Relaxed surfaces of Pd5InP (P4/mmm)

Miller indices refer to the conventional cell with roughly a = 4.0 Å, c = 7.0 Å. A slab's termination, or an adsorbate's site, needn't be the most stable one. Unless it was free, the lattice is the bulk crystal's, which may come from another functional.

A (112) slab with C added as an adsorbate (1 C, 4 In, 4 P and 20 Pd atoms), relaxed in RPBE with the first 14 atoms held:
29
Lattice="5.6727 0 0 0 9.0846 0 0 0 21.4335" pbc="T T F"
Pd 1.426 2.992 5.992
Pd 4.247 2.992 5.992
In 2.836 5.569 6.066
P 2.836 1.034 6.249
Pd 0 5.551 6.196
Pd 1.435 8.133 6.403
Pd 4.238 8.133 6.403
Pd 1.409 1.225 8.182
Pd 4.263 1.225 8.182
In 0 3.776 8.348
Pd 2.836 3.777 8.349
P 0 8.328 8.347
Pd 1.425 6.328 8.576
Pd 4.248 6.328 8.576
Pd 4.223 8.545 10.335
Pd 1.373 8.514 10.358
P 2.841 6.546 10.529
In 2.816 1.987 10.568
Pd 5.646 2.003 10.599
Pd 1.411 4.541 10.776
Pd 4.233 4.556 10.824
Pd 1.394 6.668 12.535
Pd 4.197 6.838 12.559
Pd 2.754 0.165 12.738
C 0.831 4.673 12.784
In 5.662 0.135 12.872
Pd 1.408 2.724 12.945
Pd 4.209 2.513 13.015
P 4.842 4.722 13.272

A (112) slab with C added as an adsorbate (1 C, 4 In, 4 P and 20 Pd atoms), relaxed in RPBE with the first 14 atoms held:
29
Lattice="5.6727 0 0 0 9.0846 0 0 0 21.4335" pbc="T T F"
Pd 1.426 2.992 5.992
Pd 4.247 2.992 5.992
In 2.836 5.569 6.066
P 2.836 1.034 6.249
Pd 0 5.551 6.196
Pd 1.435 8.133 6.403
Pd 4.238 8.133 6.403
Pd 1.409 1.225 8.182
Pd 4.263 1.225 8.182
In 0 3.776 8.348
Pd 2.836 3.777 8.349
P 0 8.328 8.347
Pd 1.425 6.328 8.576
Pd 4.248 6.328 8.576
Pd 1.41 8.507 10.4
Pd 4.263 8.507 10.4
P 2.836 6.527 10.501
Pd 0 2.027 10.56
In 2.836 1.982 10.595
Pd 1.428 4.581 10.802
Pd 4.245 4.581 10.802
Pd 1.426 6.71 12.703
Pd 4.247 6.71 12.703
In 0 0.282 12.847
P 0 4.595 12.751
Pd 2.836 0.119 12.989
Pd 1.44 2.7 12.968
Pd 4.233 2.7 12.968
C 2.836 7.474 13.804

A (112) slab with C added as an adsorbate (1 C, 4 In, 4 P and 20 Pd atoms), relaxed in RPBE with the first 14 atoms held:
29
Lattice="5.6727 0 0 0 9.0846 0 0 0 21.4335" pbc="T T F"
Pd 1.426 2.992 5.992
Pd 4.247 2.992 5.992
In 2.836 5.569 6.066
P 2.836 1.034 6.249
Pd 0 5.551 6.196
Pd 1.435 8.133 6.403
Pd 4.238 8.133 6.403
Pd 1.409 1.225 8.182
Pd 4.263 1.225 8.182
In 0 3.776 8.348
Pd 2.836 3.777 8.349
P 0 8.328 8.347
Pd 1.425 6.328 8.576
Pd 4.248 6.328 8.576
Pd 1.417 8.543 10.308
Pd 4.255 8.543 10.308
P 2.836 6.519 10.531
Pd 0 2.007 10.596
In 2.836 2.005 10.568
Pd 1.43 4.526 10.852
Pd 4.243 4.526 10.852
Pd 1.436 6.831 12.527
Pd 4.236 6.831 12.527
Pd 2.836 0.175 12.688
P 0 5.034 12.715
In 0 0.127 12.823
Pd 1.433 2.548 13.063
Pd 4.24 2.548 13.063
C 0 3.69 13.812

A (112) slab with C added as an adsorbate (1 C, 4 In, 4 P and 20 Pd atoms), relaxed in RPBE with the first 14 atoms held:
29
Lattice="5.6727 0 0 0 9.0846 0 0 0 21.4335" pbc="T T F"
Pd 1.426 2.992 5.992
Pd 4.247 2.992 5.992
In 2.836 5.569 6.066
P 2.836 1.034 6.249
Pd 0 5.551 6.196
Pd 1.435 8.133 6.403
Pd 4.238 8.133 6.403
Pd 1.409 1.225 8.182
Pd 4.263 1.225 8.182
In 0 3.776 8.348
Pd 2.836 3.777 8.349
P 0 8.328 8.347
Pd 1.425 6.328 8.576
Pd 4.248 6.328 8.576
Pd 1.422 8.537 10.358
Pd 4.25 8.537 10.358
In 2.836 1.998 10.525
Pd 0 2.004 10.617
P 2.836 6.527 10.559
Pd 1.424 4.534 10.798
Pd 4.249 4.534 10.797
Pd 1.424 6.75 12.552
Pd 4.247 6.75 12.552
P -0.001 4.828 12.738
In 5.672 0.09 12.798
Pd 2.836 0.261 12.909
Pd 1.385 2.75 13.044
Pd 4.285 2.751 13.043
C 2.835 1.905 13.934

A (112) slab (4 In, 4 P and 20 Pd atoms), relaxed in RPBE with the first 14 atoms held:
28
Lattice="5.6727 0 0 0 9.0846 0 0 0 21.4335" pbc="T T F"
Pd 1.426 2.992 5.992
Pd 4.247 2.992 5.992
In 2.836 5.569 6.066
P 2.836 1.034 6.249
Pd 0 5.551 6.196
Pd 1.435 8.133 6.403
Pd 4.238 8.133 6.403
Pd 1.409 1.225 8.182
Pd 4.263 1.225 8.182
In 0 3.776 8.348
Pd 2.836 3.777 8.349
P 0 8.328 8.347
Pd 1.425 6.328 8.576
Pd 4.248 6.328 8.576
Pd 1.403 8.525 10.36
Pd 4.253 8.525 10.36
In 2.83 1.994 10.588
Pd 5.666 1.99 10.587
P 2.83 6.526 10.59
Pd 1.421 4.545 10.754
Pd 4.24 4.546 10.753
Pd 1.388 6.72 12.531
Pd 4.259 6.719 12.535
Pd 2.824 0.22 12.739
P 5.663 4.73 12.687
In 5.66 0.2 12.873
Pd 1.399 2.774 12.944
Pd 4.25 2.774 12.943

A (112) slab with CH3 added as an adsorbate (1 C, 3 H, 4 In, 4 P and 20 Pd atoms), relaxed in RPBE with the first 14 atoms held:
32
Lattice="5.6727 0 0 0 9.0846 0 0 0 21.4335" pbc="T T F"
Pd 1.426 2.992 5.992
Pd 4.247 2.992 5.992
In 2.836 5.569 6.066
P 2.836 1.034 6.249
Pd 0 5.551 6.196
Pd 1.435 8.133 6.403
Pd 4.238 8.133 6.403
Pd 1.409 1.225 8.182
Pd 4.263 1.225 8.182
In 0 3.776 8.348
Pd 2.836 3.777 8.349
P 0 8.328 8.347
Pd 1.425 6.328 8.576
Pd 4.248 6.328 8.576
Pd 1.42 8.53 10.35
Pd 4.264 8.53 10.362
Pd 0.023 1.999 10.599
In 2.851 2.002 10.606
P 2.838 6.518 10.579
Pd 1.43 4.509 10.764
Pd 4.252 4.536 10.754
Pd 1.41 6.72 12.513
Pd 4.277 6.715 12.525
Pd 2.857 0.24 12.744
P 0.023 4.723 12.678
In 0.016 0.189 12.842
Pd 4.303 2.789 12.98
Pd 1.467 2.767 13.094
C 1.923 2.496 15.153
H 2.427 1.565 15.433
H 2.531 3.365 15.439
H 0.936 2.543 15.634

A (112) slab with CH3 added as an adsorbate (1 C, 3 H, 4 In, 4 P and 20 Pd atoms), relaxed in RPBE with the first 14 atoms held:
32
Lattice="5.6727 0 0 0 9.0846 0 0 0 21.4335" pbc="T T F"
Pd 1.426 2.992 5.992
Pd 4.247 2.992 5.992
In 2.836 5.569 6.066
P 2.836 1.034 6.249
Pd 0 5.551 6.196
Pd 1.435 8.133 6.403
Pd 4.238 8.133 6.403
Pd 1.409 1.225 8.182
Pd 4.263 1.225 8.182
In 0 3.776 8.348
Pd 2.836 3.777 8.349
P 0 8.328 8.347
Pd 1.425 6.328 8.576
Pd 4.248 6.328 8.576
Pd 1.414 8.528 10.36
Pd 4.258 8.528 10.36
Pd 0 2.007 10.618
In 2.836 1.992 10.61
P 2.836 6.52 10.579
Pd 1.428 4.522 10.75
Pd 4.244 4.522 10.75
Pd 1.402 6.706 12.514
Pd 4.271 6.706 12.514
P 0 4.692 12.657
In 0 0.199 12.84
Pd 2.836 0.23 12.752
Pd 1.445 2.776 13.042
Pd 4.227 2.776 13.042
C 2.836 2.459 14.892
H 2.836 1.461 15.336
H 1.956 3.018 15.264
H 3.717 3.018 15.264
